Relaxed structures: amorphous SiO2/HfO2 with an oxide layer of 75% Pa and 25% Sc

Each slab has the added oxide between SiO2 below and HfO2 above. Learned potentials melted, quenched and relaxed it. DFT then relaxed only its middle, for up to 12 steps.

A slab (Hf24O114Pa6Sc2Si24), relaxed in r2SCAN:
170
Lattice="10.5 0 0 0 10.5 0 0 0 29" pbc="T T F"
O 7.592 0.254 5.036
O 5.003 0.852 5.026
O 8.409 8.034 5.041
O 2.281 0.068 5.312
O 10.147 10.115 5.262
O 7.334 5.437 5.413
O 4.732 4.597 5.476
O 6.743 2.852 5.582
Si 8.635 9.6 5.564
Si 6.46 1.243 5.696
O 2.041 4.934 5.75
Si 3.574 0.929 5.824
O 3.147 2.494 5.779
O 9.927 5.965 5.846
Si 8.407 6.592 5.872
Si 6.264 4.363 6.031
Si 3.355 4.049 6.164
Si 0.918 10.482 6.21
Si 0.693 5.272 6.617
O 0.814 1.424 6.933
O 8.428 9.501 7.173
O 3.861 0.274 7.3
O 6.341 0.931 7.289
O 0.218 3.897 7.282
O 7.872 6.981 7.364
O 0.94 9.397 7.414
O 5.873 8.886 7.48
O 6.105 4.55 7.663
O 3.555 4.084 7.79
O 1.153 6.205 7.845
Si 7.405 8.448 7.868
Si 5.293 10.36 7.941
Si 0.314 2.493 8.023
O 9.287 2.164 8.416
Si 4.897 4.13 8.704
Si 0.481 9.374 8.964
O 5.309 2.696 9.256
O 9.679 10.247 9.324
O 1.228 2.487 9.38
Si 1.147 6.553 9.437
O 5.253 0.115 9.508
O 0.236 7.884 9.493
O 7.535 8.483 9.491
Si 9.037 1.181 9.689
O 1.746 9.935 9.78
O 7.496 1.273 10.026
O 4.705 5.109 9.97
O 2.669 6.778 9.987
Si 5.913 1.482 10.098
O 5.263 7.604 10.23
O 0.365 5.538 10.434
Si 4.143 6.499 10.639
Si 6.618 8.268 10.813
O 9.868 1.662 11.001
Si 0.899 2.194 10.963
Si 2.102 10.052 11.334
O 3.648 9.686 11.536
O 5.482 1.719 11.618
O 1.918 1.148 11.66
O 6.41 9.585 11.706
O 0.96 3.507 11.881
O 8.915 4.456 11.941
Si 0.011 4.828 11.852
O 7.382 7.284 11.947
O 4.18 6.458 12.247
O 1.319 9.148 12.389
Pa 4.921 0.124 12.858
Pa 7.197 4.811 13.179
O 0.421 5.609 13.219
O 5.345 3.789 13.35
Si 8.055 7.813 13.412
O 9.399 8.655 13.37
O 8.35 6.3 14.004
O 3.498 2.123 14.072
Sc 4.01 6.936 14.14
Hf 0.701 8.721 14.195
O 6.956 8.573 14.286
O 4.423 9.086 14.275
O 6.237 0.775 14.361
Si 4.127 3.635 14.415
O 3.203 4.966 14.474
O 7.683 3.405 14.688
O 2.097 7.304 14.654
O 5.941 5.824 14.8
O 1.218 10.432 15.091
Pa 0.956 5.414 15.28
O 1.778 3.272 15.751
O 10.319 7.416 15.77
Hf 5.931 9.313 15.805
Pa 2.442 1.439 15.874
Pa 6.721 2.068 15.957
O 4.686 3.365 15.97
O 9.924 4.253 15.958
O 4.459 0.46 16.312
Si 6.167 6.415 16.295
O 4.83 7.423 16.264
O 7.334 0.227 16.485
O 7.336 7.469 16.657
O 5.991 5.322 17.51
O 0.683 5.645 17.628
O 0.436 2.02 17.811
O 8.34 2.329 17.834
Pa 9.579 7.509 17.767
O 0.339 9.4 17.831
O 3.132 2.143 17.994
O 5.693 2.159 18.019
Hf 9.791 3.919 17.978
O 3.337 5.675 18.036
O 5.606 9.243 17.96
O 8.579 5.572 18.083
O 3.067 9.304 18.096
Hf 4.433 3.941 18.195
O 8.407 9.292 18.243
Sc 4.24 7.595 18.302
Hf 4.454 0.404 18.448
Hf 9.641 0.48 18.38
Hf 1.823 5.707 19.428
Hf 1.72 2.199 19.528
O 0.622 3.96 19.548
Hf 7.102 5.653 19.505
O 0.568 7.412 19.459
Hf 1.658 9.184 19.504
Hf 7.066 2.248 19.571
O 5.818 7.282 19.551
Hf 6.928 9.05 19.556
O 5.815 4.019 19.683
O 5.92 0.409 19.838
O 0.562 0.46 19.828
O 3.131 3.893 19.902
O 3.102 0.509 20.002
O 8.433 0.654 19.986
O 8.379 3.887 19.965
O 8.315 7.401 19.955
O 3.026 7.459 19.977
O 1.954 2.201 21.628
O 7.203 2.204 21.639
O 1.951 5.705 21.632
O 7.199 5.707 21.645
O 1.95 9.196 21.628
O 7.197 9.2 21.641
O 4.483 2.2 21.829
O 9.73 2.202 21.833
O 4.481 5.7 21.826
O 9.727 5.702 21.833
O 4.479 9.198 21.834
O 9.726 9.198 21.837
Hf 3.369 0.449 22.111
Hf 8.618 0.45 22.123
Hf 3.367 3.95 22.111
Hf 8.615 3.951 22.126
Hf 3.364 7.448 22.114
Hf 8.611 7.45 22.127
Hf 0.708 2.198 23.216
Hf 5.952 2.199 23.223
Hf 0.702 5.699 23.219
Hf 5.947 5.699 23.226
Hf 0.706 9.196 23.218
Hf 5.951 9.198 23.226
O 2.001 0.446 23.582
O 10.061 0.45 23.645
O 4.806 0.451 23.645
O 7.248 0.452 23.594
O 2.001 3.946 23.585
O 7.247 3.947 23.6
O 4.804 3.952 23.642
O 10.06 3.952 23.647
O 4.804 7.446 23.645
O 10.058 7.447 23.649
O 2.001 7.452 23.592
O 7.247 7.454 23.605

A slab (Hf24O114Pa6Sc2Si24), relaxed in r2SCAN:
170
Lattice="10.5 0 0 0 10.5 0 0 0 30" pbc="T T F"
O 1.678 7.81 5.441
O 2.26 10.498 5.673
O 1.025 2.388 5.883
O 1.518 5.007 5.938
O 9.948 6.637 5.906
O 4.038 8.484 6.093
O 7.526 5.428 6.212
Si 1.042 6.544 6.222
Si 2.509 8.99 6.199
Si 2.102 1.363 6.549
O 3.497 2.172 6.538
O 5.747 3.474 6.613
O 9.637 4.157 6.631
O 5.216 6.1 6.573
O 5.687 0.768 6.699
Si 0.705 3.779 6.658
Si 9.001 5.64 6.76
Si 6.244 4.941 7.059
Si 4.938 7.596 7.101
Si 4.978 2.168 7.153
O 6.199 8.6 7.373
O 1.365 6.654 7.821
O 2.074 9.091 7.751
Si 6.011 10.142 7.84
O 1.629 1.094 8.097
O 0.963 3.523 8.26
O 8.922 6.267 8.252
O 7.383 0.137 8.508
O 4.189 7.248 8.469
O 9.574 1.588 8.557
O 6.573 4.87 8.666
Si 1.471 7.997 8.747
O 4.911 2.234 8.796
Si 0.591 2.062 8.9
O 4.709 10.22 8.866
O 10.448 8.305 9.174
Si 8.236 1.189 9.376
O 7.394 2.522 9.49
Si 9.208 7.304 9.499
Si 4.639 1.005 9.878
Si 6.877 3.941 9.929
Si 3.987 7.444 10.039
O 7.847 8.076 10.03
O 2.434 7.956 10.077
O 0.774 2.055 10.489
O 3.247 1.006 10.71
O 8.11 4.566 10.727
O 5.293 8.186 10.652
O 8.629 0.52 10.82
O 5.627 3.932 10.92
O 4.049 6.098 10.885
O 9.68 6.532 10.875
O 5.78 0.901 11
O 3.038 3.829 11.2
Si 6.785 8.072 11.292
Si 4.351 4.69 11.52
Si 8.572 5.713 11.704
Pa 2.152 2.214 12.065
O 7.276 6.662 12.127
O 9.294 2.59 12.22
Si 9.001 1.005 12.306
O 6.701 9.088 12.521
Sc 5.896 0.365 12.843
O 10.304 0.178 12.877
O 0.933 3.733 13.103
O 4.647 4.804 13.118
O 9.096 5.079 13.109
O 4.248 2.172 13.168
Si 9.852 3.608 13.341
O 7.788 0.903 13.394
Si 4.831 3.448 14.016
O 1.748 9.155 14.094
Si 0.821 10.479 14.143
O 1.639 1.393 14.195
O 6.343 3.268 14.507
O 9.389 2.929 14.765
O 8.559 8.3 14.768
Pa 7.344 6.671 14.925
O 5.622 0.44 14.976
Sc 7.408 1.78 15.243
O 3.833 3.659 15.303
O 0.129 10.276 15.618
O 8.591 5.262 15.742
O 2.993 0.188 15.986
O 5.697 6.544 15.975
Hf 2.142 8.742 16.05
Si 4.63 0.189 16.231
O 1.115 4.25 16.17
O 3.216 7.146 16.201
Pa 2.446 2.537 16.283
Pa 9.181 9.113 16.692
O 7.83 0.231 16.786
Pa 9.705 3.867 16.791
O 0.484 7.786 16.761
O 4.767 9.213 16.875
O 7.941 2.729 17.02
O 7.957 7.363 16.981
O 4.646 1.592 17.102
O 0.578 2.02 17.194
Pa 4.505 7.261 17.835
O 2.386 8.577 18.267
O 2.778 3.124 18.418
Hf 7.829 1.377 18.631
O 9.771 5.5 18.58
O 9.698 0.204 18.682
O 6.119 5.657 18.693
O 2.636 5.947 18.701
O 6.333 8.186 18.674
Hf 0.946 7.117 18.789
O 9.522 8.103 18.817
O 6.075 0.324 18.862
O 2.614 0.658 18.968
Hf 7.812 6.881 19.031
Hf 0.821 1.66 19.21
Hf 4.503 1.708 19.174
O 9.381 2.794 19.218
O 6.453 2.764 19.354
O 4.294 8.416 20.054
Hf 2.707 4.514 20.163
Hf 2.659 9.546 20.202
Hf 9.831 4.418 20.334
Hf 5.957 4.461 20.303
Hf 6.089 9.432 20.293
O 1.049 3.231 20.429
O 0.955 8.386 20.383
Hf 9.574 9.48 20.357
O 4.271 3.214 20.483
O 7.926 5.38 20.648
O 7.842 8.245 20.631
O 7.954 0.388 20.664
O 0.881 5.739 20.674
O 0.758 0.387 20.786
O 4.402 0.38 20.782
O 4.357 5.663 20.8
O 2.631 4.487 22.417
O 6.133 4.488 22.419
O 9.633 4.489 22.421
O 2.633 9.738 22.406
O 6.13 9.74 22.407
O 9.633 9.743 22.405
O 2.632 1.764 22.601
O 6.132 1.764 22.605
O 9.632 1.768 22.602
O 2.633 7.011 22.612
O 6.133 7.012 22.61
O 9.633 7.014 22.601
Hf 0.881 0.649 22.888
Hf 4.381 0.648 22.887
Hf 7.882 0.651 22.887
Hf 0.882 5.897 22.901
Hf 4.383 5.898 22.902
Hf 7.883 5.897 22.903
Hf 2.632 3.23 23.997
Hf 6.132 3.23 23.999
Hf 9.633 3.23 24
Hf 2.633 8.486 23.993
Hf 6.134 8.486 23.993
Hf 9.633 8.485 23.988
O 0.882 2.08 24.419
O 4.381 2.081 24.417
O 7.882 2.081 24.421
O 0.883 4.523 24.373
O 4.381 4.523 24.372
O 7.881 4.523 24.375
O 0.878 7.336 24.423
O 4.383 7.336 24.426
O 7.886 7.337 24.423
O 0.881 9.776 24.359
O 4.38 9.777 24.36
O 7.879 9.776 24.356

A slab (Hf24O114Pa6Sc2Si24), relaxed in r2SCAN:
170
Lattice="10.5 0 0 0 10.5 0 0 0 30" pbc="T T F"
O 0.426 2.668 5.39
O 3.056 2.138 5.512
O 5.72 2.302 5.455
O 8.345 2.953 5.543
O 6.562 4.777 6.021
Si 6.883 3.196 6.15
Si 4.426 1.811 6.303
Si 1.737 2.535 6.346
Si 9.728 3.36 6.251
O 4.343 6.039 6.345
O 10.031 4.957 6.376
O 3.531 8.483 6.423
O 1.696 6.511 6.524
O 4.562 0.267 6.68
Si 3.181 6.99 6.925
O 1.871 3.975 7.114
Si 5.746 5.693 7.07
Si 0.891 5.282 7.216
O 1.403 1.349 7.422
Si 4.098 9.515 7.546
O 6.633 6.939 7.558
O 4.299 2.592 7.726
O 6.863 2.815 7.745
O 9.836 2.84 7.805
O 9.449 0.381 8.28
Si 0.095 1.511 8.378
O 5.412 4.876 8.431
O 10.298 8.161 8.443
O 5.341 8.984 8.435
Si 5.512 3.273 8.545
O 3.284 7.019 8.56
O 7.892 8.933 8.607
O 2.936 9.624 8.698
O 0.522 5.616 8.754
Si 6.588 8.017 8.762
Si 9.347 9.386 8.937
Si 0.221 6.998 9.518
Si 2.864 8.242 9.603
O 0.619 1.69 9.903
O 5.622 2.835 10.088
O 6.393 7.458 10.229
O 1.5 7.658 10.25
O 9.593 9.354 10.546
O 9.601 6.564 10.59
O 3.948 1.087 10.942
O 3.631 8.795 10.934
Si 5.069 2.157 11.437
Si 0.682 1.283 11.464
Si 3.344 10.246 11.632
O 1.745 0.071 11.718
O 9.657 0.923 11.94
O 7.567 5.449 11.863
Si 9.116 5.755 11.905
Sc 7.013 7.378 12.019
Si 9.193 9.888 12.018
O 6.144 1.325 12.324
O 10.163 4.639 12.325
O 7.653 9.483 12.326
O 4.429 3.355 12.374
O 1.031 2.503 12.476
O 9.04 7.029 13.027
O 4.148 10.081 13.046
O 10.163 9.289 13.207
Si 10.493 3.42 13.315
O 1.085 6.902 13.33
O 5.933 7.87 13.636
Si 10.281 7.798 13.747
Si 4.424 4.091 13.801
O 9.165 2.79 13.94
Pa 6.062 10.304 13.871
O 3.586 5.531 13.959
O 5.848 4.74 14.241
O 0.842 3.974 14.638
O 6.164 1.85 14.948
O 3.759 3.19 14.965
O 8.399 5.283 15.006
Hf 5.103 6.773 15.037
O 7.817 10.191 15.008
Pa 1.691 5.94 15.066
Pa 7.649 3.62 15.235
O 3.088 7.685 15.309
O 0.002 7.689 15.384
O 3.937 0.11 15.607
O 5.165 8.535 16.123
Si 3.623 9.069 16.117
O 8.739 1.822 16.431
Si 8.043 0.341 16.498
Pa 4.6 1.973 16.523
O 5.9 5.991 16.668
Pa 0.436 2.9 16.936
O 2.045 5.146 16.919
O 2.189 1.99 16.961
O 6 3.397 17.045
O 9.523 4.328 17.109
O 6.51 0.322 17.152
Sc 0.267 8.549 17.227
O 2.345 9.284 17.157
O 9.249 9.951 17.242
O 0.328 6.907 18.48
Pa 5.948 5.236 18.601
O 4.272 1.177 18.66
O 0.186 1.556 18.703
O 4.075 6.462 18.746
O 7.802 6.496 18.733
O 4.012 3.866 18.798
O 0.74 4.068 18.949
O 7.739 3.999 19.012
O 4.282 9.207 18.993
O 7.728 1.239 19.092
Hf 2.49 5.205 19.074
Hf 9.383 5.259 19.107
O 7.681 9.211 19.137
O 0.659 9.449 19.058
Hf 2.591 10.335 19.108
Hf 6.031 10.459 19.224
Hf 9.332 0.064 19.405
O 2.362 1.422 20.372
Hf 4.165 2.592 20.42
Hf 0.608 7.849 20.433
Hf 4.203 7.767 20.415
Hf 0.623 2.61 20.471
Hf 7.635 2.63 20.504
O 5.923 6.644 20.453
O 2.288 6.672 20.483
Hf 7.662 7.741 20.451
O 5.834 1.395 20.677
O 9.475 6.636 20.672
O 5.848 3.908 20.819
O 9.458 3.982 20.848
O 2.472 9.2 20.829
O 9.471 1.434 20.916
O 2.452 3.955 20.873
O 5.899 9.138 20.93
O 9.452 9.169 20.938
O 0.667 2.785 22.568
O 4.169 2.785 22.565
O 7.677 2.783 22.568
O 0.666 8.036 22.557
O 4.168 8.037 22.558
O 7.672 8.032 22.56
O 7.67 0.06 22.749
O 0.666 0.063 22.752
O 4.171 0.063 22.754
O 0.665 5.31 22.76
O 4.166 5.309 22.761
O 7.669 5.309 22.76
Hf 2.416 9.449 23.038
Hf 5.919 9.446 23.041
Hf 9.418 9.443 23.038
Hf 2.414 4.196 23.05
Hf 5.917 4.197 23.052
Hf 9.417 4.192 23.055
Hf 0.666 1.528 24.147
Hf 4.17 1.532 24.147
Hf 7.67 1.525 24.147
Hf 0.665 6.784 24.144
Hf 4.165 6.785 24.144
Hf 7.668 6.782 24.146
O 2.419 2.823 24.522
O 5.917 2.823 24.521
O 9.418 2.82 24.53
O 2.414 8.076 24.51
O 5.913 8.078 24.516
O 9.417 8.075 24.516
O 2.417 0.381 24.566
O 5.922 0.381 24.57
O 9.416 0.376 24.568
O 2.414 5.635 24.574
O 5.917 5.637 24.574
O 9.415 5.633 24.577

A slab (Hf24O114Pa6Sc2Si24), relaxed in r2SCAN:
170
Lattice="10.5 0 0 0 10.5 0 0 0 30" pbc="T T F"
O 8.34 2.939 5.377
O 9.342 5.638 5.617
O 2.795 9.296 5.807
O 0.24 7.899 5.941
O 4.373 0.968 5.965
O 0.444 3.66 5.975
Si 9.357 4.074 6.063
O 2.63 5.498 6.082
O 7.881 7.636 6.338
O 5.598 9.187 6.387
O 5.832 3.13 6.506
Si 9.432 7.019 6.484
Si 4.148 9.952 6.513
O 2.979 3.093 6.582
Si 1.805 4.212 6.707
O 5.072 6.774 6.675
Si 1.552 8.604 6.68
Si 4.413 2.364 6.814
Si 7.42 2.819 6.785
Si 6.339 7.835 6.952
Si 3.541 6.37 7.13
O 8.438 3.956 7.461
O 2.469 7.542 7.545
O 0.802 9.751 7.544
O 7.462 1.465 7.719
O 9.897 6.681 8.024
O 3.784 10.035 8.105
O 1.189 4.68 8.164
O 4.423 2.023 8.402
O 3.766 5.393 8.405
O 6.7 7.83 8.529
Si 0.62 0.262 8.783
O 9.77 1.144 8.769
O 1.883 1.278 8.783
Si 3.447 0.871 8.967
Si 0.252 5.694 9.025
Si 8.202 1.289 9.173
O 7.321 5.5 9.207
O 8.069 2.797 9.718
Si 6.733 6.888 9.827
O 9.741 4.787 9.944
Si 8.195 4.365 9.961
Si 4.153 5.493 9.989
O 0.935 6.641 10.097
O 0.669 9.819 10.107
O 5.188 6.693 10.247
O 4.833 4.078 10.332
O 7.789 0.362 10.429
O 3.784 0.57 10.499
O 3.013 5.674 11.115
O 7.579 7.405 11.112
O 5.978 1.988 11.194
Si 5.849 3.564 11.441
O 7.324 4.364 11.387
Si 1.713 6.547 11.514
Si 1.061 9.441 11.623
Si 7.212 1.122 11.793
O 2.004 8.116 11.798
Si 3.585 0.3 12.076
O 1.91 0.197 12.24
O 4.237 9.428 12.535
O 10.306 9.206 12.561
O 8.146 2.115 12.663
O 0.93 5.877 12.757
Si 7.451 7.258 12.753
O 6.65 0.062 12.873
O 5.548 3.885 12.975
O 3.808 1.5 13.109
O 5.901 7.226 13.157
O 8.26 5.94 13.272
O 2.15 3.636 13.559
O 8.169 8.409 13.64
O 10.011 3.854 13.774
Pa 7.84 3.987 13.842
Si 0.922 4.671 13.885
Sc 2.041 1.658 14.002
O 3.44 6.358 14.198
Pa 4.345 8.169 14.262
Sc 4.188 4.538 14.379
Si 6.706 0.356 14.475
Pa 9.816 9.152 14.632
O 0.507 0.303 14.751
O 8.271 0.239 14.986
O 6.178 1.804 14.981
O 6.214 5.152 15.162
O 2.744 9.186 15.162
O 5.952 9.589 15.211
O 1.122 5.164 15.43
O 2.505 1.59 15.941
O 8.273 3.551 15.874
O 3.61 3.778 15.979
O 0.14 8.272 16.474
O 7.845 7.46 16.573
Pa 8.93 1.725 16.692
O 5.231 7.433 16.842
Pa 1.91 10.256 16.89
Pa 4.933 1.977 16.998
Hf 6.595 5.841 16.968
Hf 1.919 4.344 17.076
O 4.223 0.116 17.232
O 10.091 0.267 17.168
Hf 6.627 9.086 17.201
O 6.956 0.623 17.32
O 0.201 3.116 17.334
O 5.784 3.913 17.539
Hf 9.785 7.439 18.087
O 0.41 5.641 18.173
O 3.256 5.572 18.243
O 2.647 8.646 18.227
O 3.086 2.876 18.341
O 8.286 5.658 18.491
O 8.271 8.949 18.505
O 8.358 2.621 18.615
Hf 4.083 7.386 18.734
O 1.581 0.442 18.902
Hf 9.85 4.075 18.94
O 5.7 6.049 19.084
O 5.715 8.864 19.078
O 5.431 2.043 19.245
Hf 4.519 4.172 19.279
O 0.266 8.327 19.543
O 0.551 3.115 20.087
Hf 2.214 2.125 20.154
Hf 7.12 2.336 20.232
Hf 1.949 9.212 20.169
Hf 7.326 9.19 20.23
Hf 7.276 5.629 20.322
O 6.031 4.059 20.632
O 3.336 7.721 20.57
O 7.987 0.513 20.663
O 8.531 4.045 20.689
O 8.134 7.434 20.748
O 3.057 0.379 20.838
O 3.296 3.749 20.765
O 1.932 2.205 22.399
O 7.184 2.205 22.389
O 1.934 5.704 22.4
O 7.185 5.705 22.389
O 1.932 9.207 22.4
O 7.183 9.206 22.39
O 4.458 2.201 22.594
O 9.711 2.202 22.589
O 4.459 5.7 22.593
O 9.712 5.702 22.587
O 4.458 9.201 22.594
O 9.71 9.201 22.591
Hf 3.345 0.451 22.886
Hf 8.597 0.451 22.874
Hf 3.345 3.95 22.886
Hf 8.597 3.952 22.874
Hf 3.346 7.451 22.884
Hf 8.598 7.451 22.874
Hf 0.68 2.2 23.982
Hf 5.934 2.2 23.976
Hf 0.68 5.7 23.981
Hf 5.934 5.7 23.975
Hf 0.68 9.2 23.982
Hf 5.934 9.2 23.976
O 7.227 0.453 24.346
O 7.227 3.953 24.344
O 7.226 7.452 24.344
O 1.975 0.454 24.358
O 4.788 0.45 24.407
O 10.034 0.451 24.402
O 1.974 3.951 24.357
O 4.787 3.951 24.407
O 10.033 3.952 24.403
O 4.787 7.45 24.407
O 10.033 7.45 24.404
O 1.975 7.453 24.356

A slab (Hf24O114Pa6Sc2Si24), relaxed in r2SCAN:
170
Lattice="10.5 0 0 0 10.5 0 0 0 29" pbc="T T F"
O 6.88 1.986 5.098
O 9.453 3.037 5.088
O 0.9 5.006 5.192
O 8.8 5.603 5.313
O 7.811 8.13 5.334
O 8.746 0.333 5.471
O 3.539 5.602 5.49
O 6.226 5.941 5.592
Si 8.409 1.913 5.674
Si 9.922 4.499 5.708
O 1.839 7.519 5.702
O 4.389 0.881 5.751
O 4.967 3.49 5.797
Si 7.684 6.596 5.935
Si 5.539 1.998 6.021
Si 2.026 5.938 5.955
O 10.185 8.838 6.021
O 2.057 10.131 6.003
Si 4.941 5.082 6.108
Si 8.664 9.329 6.082
Si 1.22 8.806 6.445
Si 3.386 0.126 6.792
O 8.416 2.32 7.245
O 10.035 4.465 7.337
O 7.998 6.759 7.549
O 3.985 9.291 7.478
O 5.978 1.661 7.567
O 1.813 5.718 7.556
O 8.048 9.364 7.602
O 4.933 5.23 7.712
O 3.024 1.074 8.036
O 1.68 3.224 8.134
O 1.264 8.725 8.067
Si 0.859 4.606 8.251
O 5.887 7.891 8.261
Si 7.259 2.281 8.361
Si 7.469 8.053 8.401
O 0.16 1.301 8.685
Si 1.758 1.784 8.782
O 6.862 3.745 8.847
Si 4.512 8.521 8.779
Si 5.467 4.591 9.092
O 3.259 7.669 9.369
O 8.021 1.425 9.55
Si 1.796 8.372 9.579
O 0.525 4.978 9.753
Si 9.605 1.521 9.938
O 8.002 8.192 9.921
O 4.954 9.505 9.948
O 4.489 3.703 9.965
O 6.036 5.809 10.016
O 1.974 1.77 10.4
O 1.948 9.718 10.514
O 0.912 7.478 10.638
O 8.596 5.336 10.658
O 9.738 2.951 10.757
Si 9.976 4.548 10.886
O 10.179 0.468 11.035
Si 7.088 5.537 11.201
Si 1.321 0.526 11.252
O 4.94 1.082 11.402
Si 5.172 10.034 11.436
Si 7.672 8.358 11.494
Sc 4.941 2.944 11.738
O 6.693 9.584 11.841
O 7.079 6.933 12.019
O 6.665 4.251 12.107
O 0.093 5.015 12.321
O 9.046 8.71 12.345
O 4.162 9.249 12.458
Pa 0.791 7.11 12.729
O 1.576 0.838 12.809
O 3.296 3.331 12.785
O 2.501 6.224 12.959
O 6.038 2.146 13.566
Pa 1.779 2.792 13.866
Si 3.883 8.873 13.984
Si 8.753 9.134 13.968
Pa 7.46 3.234 14.111
O 7.55 8.05 14.226
O 2.308 8.415 14.241
O 8.418 5.206 14.449
O 4.67 7.451 14.394
O 8.603 0.127 14.534
O 10.179 8.559 14.511
O 10.396 3.142 14.809
O 5.934 4.516 14.971
O 0.784 6.39 14.95
Hf 2.951 6.387 15.078
O 4.314 9.969 15.053
O 2.539 4.43 15.219
Pa 6.58 6.588 15.404
O 2.997 2.004 15.48
Pa 9.961 4.99 16.05
O 7.965 2.647 16.186
Hf 0.742 8.431 16.247
Sc 9.107 0.85 16.448
Hf 4.169 3.664 16.372
O 4.375 5.816 16.436
O 7.41 8.337 16.517
Hf 3.706 0.471 16.619
O 5.266 1.901 16.687
O 7.95 5.65 16.843
O 2.513 7.456 16.79
O 1.806 10.104 16.753
O 9.944 9.623 17.324
O 10.452 6.939 17.457
O 0.299 4.196 17.613
O 5.13 9.917 17.81
O 7.721 0.54 17.915
O 10.266 1.697 17.851
O 5.744 4.122 17.923
Hf 6.737 2.273 18.009
O 3.277 3.308 18.032
O 5.902 7.026 18.095
Hf 3.846 7.022 18.298
Pa 7.142 8.948 18.343
Hf 0.872 0.204 18.645
O 2.889 0.709 18.68
Hf 7.205 5.458 18.755
O 8.228 3.622 18.957
O 8.338 7.089 19.261
Hf 10.223 3.342 19.372
O 3.335 5.557 19.383
O 3.368 8.547 19.447
Hf 10.301 7.098 19.495
Hf 4.373 3.871 19.598
O 5.564 1.919 19.698
Hf 4.294 10.225 19.671
O 0.554 8.927 19.822
O 0.364 5.243 20.001
O 0.753 1.786 20.08
O 6.094 9.129 20.079
O 5.907 5.158 20.164
O 4.614 0.07 21.712
O 9.863 0.068 21.708
O 4.612 3.567 21.712
O 9.862 3.563 21.704
O 4.612 7.068 21.711
O 9.86 7.066 21.704
O 1.893 0.066 21.903
O 7.143 0.072 21.906
O 1.893 3.569 21.899
O 7.141 3.57 21.906
O 1.892 7.067 21.904
O 7.142 7.071 21.911
Hf 0.778 1.817 22.185
Hf 6.027 1.82 22.195
Hf 0.78 5.316 22.186
Hf 6.03 5.32 22.196
Hf 0.78 8.817 22.188
Hf 6.03 8.821 22.194
Hf 3.365 0.067 23.295
Hf 8.617 0.07 23.295
Hf 3.363 3.567 23.295
Hf 8.617 3.567 23.293
Hf 3.366 7.066 23.296
Hf 8.62 7.068 23.296
O 2.22 1.82 23.711
O 4.663 1.817 23.672
O 7.472 1.821 23.72
O 9.915 1.818 23.664
O 2.221 5.317 23.717
O 4.664 5.319 23.671
O 7.474 5.318 23.722
O 9.915 5.315 23.661
O 2.221 8.818 23.718
O 4.664 8.817 23.668
O 7.474 8.824 23.721
O 9.916 8.813 23.664
